Relaxed structures from a DFT study of the aqueous cleavage of the Zn-O bond of Zn(OH)(H2O)2-OZn(OH)(H2O)2 (a cluster model of an oxide of In, Ga, Zn or Sn, such as IGZO or ITO) by NH3; 3 further explicit waters

They can include metastable forms and fragments. Learned potentials proposed many of the starting structures.

The reactants' complex (19 H, 1 N, 10 O and 2 Zn atoms, singlet), relaxed in B3LYP-D4 in a continuum of water:
32
pbc="F F F"
O 3.279 1.146 1.814
Zn 2.116 1.335 0.282
O 0.428 2.164 1.203
O 2.468 2.33 -1.361
O 1.205 -0.342 -0.399
Zn -0.356 0.171 -1.559
O -1.454 1.144 -0.249
O -1.067 -1.309 -2.583
O 0.474 1.647 -2.753
N -2.747 -2.539 -0.919
O -2.361 -0.839 1.304
O 1.202 0.584 3.443
O 0.292 -1.529 1.82
H 3.937 0.449 1.681
H 0.416 1.73 2.084
H -0.383 1.82 0.691
H 2.559 3.281 -1.205
H -2.11 -0.049 0.745
H -2.082 1.76 -0.651
H -2.101 -2.079 -1.653
H -1.503 -0.999 -3.391
H 0.783 1.32 -3.612
H 1.318 1.995 -2.245
H -3.714 -2.556 -1.256
H -2.689 -1.974 -0.036
H -2.447 -3.501 -0.733
H 1.823 -0.913 -0.878
H -1.486 -1.177 1.601
H 2.054 0.751 2.95
H 0.856 -0.229 3.015
H 0.665 -1.154 0.971
H 0.625 -2.436 1.88

The products' complex (19 H, 1 N, 10 O and 2 Zn atoms, singlet), relaxed in B3LYP-D4 in a continuum of water:
32
pbc="F F F"
O -1.825 -0.034 2.753
Zn -2.423 -0.754 0.935
O -4.23 -1.37 1.139
O -2.326 1.029 -0.084
O -1.034 -1.853 0.1
Zn 1.192 1.051 0.992
O 0.063 1.817 -0.427
O 1.331 -0.939 0.57
O 0.423 1.087 2.785
N 3.13 1.72 0.827
O 2.713 -0.905 -1.771
O -1.304 -1.432 -2.507
O 0.636 0.539 -2.715
H -1.817 -0.707 3.45
H -0.062 -0.158 -2.72
H -4.421 -2.07 0.499
H -2.74 0.977 -0.959
H -1.361 1.376 -0.242
H 0.112 2.783 -0.458
H 0.409 -1.34 0.388
H 1.855 -1.051 -0.264
H -0.886 0.438 2.781
H 0.314 1.994 3.106
H 3.525 1.48 -0.086
H 3.206 2.736 0.927
H 3.744 1.306 1.534
H 2.775 -1.727 -2.279
H -1.207 -1.654 -1.533
H -1.091 -2.249 -2.98
H -1.125 -2.785 0.345
H 1.991 -0.376 -2.212
H 0.435 1.069 -1.893

An intermediate (19 H, 1 N, 10 O and 2 Zn atoms, singlet), relaxed in B3LYP-D4 in a continuum of water:
32
pbc="F F F"
O 1.564 -1.494 -2.474
Zn 0.704 -1.445 -0.757
O -1.346 -1.283 -0.891
O 0.879 -3.144 0.385
O 1.222 -0.021 0.487
Zn -0.313 0.92 1.388
O -0.742 2.336 0.097
O 0.952 0.89 -3.366
O -1.648 -0.528 1.575
N 0.289 1.621 3.231
O -1.55 1.104 -2.129
O 1.674 2.439 -1.131
O -0.435 -2.604 2.59
H 1.2 -2.203 -3.025
H -1.512 -0.448 -1.414
H -2.495 -0.241 1.943
H 0.368 -3.028 1.248
H 0.525 -3.944 -0.036
H -1.199 3.104 0.465
H 1.217 1.018 -4.288
H 1.213 -0.055 -3.115
H -1.626 -1.041 0.052
H 1.13 2.201 3.163
H -0.428 2.193 3.686
H 1.669 0.679 -0.023
H 0.507 0.854 3.873
H -0.728 1.09 -2.667
H -1.305 1.63 -1.313
H 0.784 2.521 -0.697
H 1.488 1.963 -1.969
H -1.085 -3.274 2.85
H -0.973 -1.81 2.264

A reactant or product on its own (7 H, 1 N, 3 O and 1 Zn atoms, singlet), relaxed in B3LYP-D4 in a continuum of water:
12
pbc="F F F"
N -0.646 -0.41 -1.672
Zn 0.462 0.058 0.01
O 1.049 1.888 -0.071
O -1.225 0.106 1.383
O 1.466 -1.474 0.601
H -1.186 -1.271 -1.546
H -0.058 -0.548 -2.498
H 1.74 2.053 0.585
H -1.353 0.979 1.79
H -1.114 -0.506 2.13
H 2.182 -1.204 1.194
H -1.316 0.328 -1.905
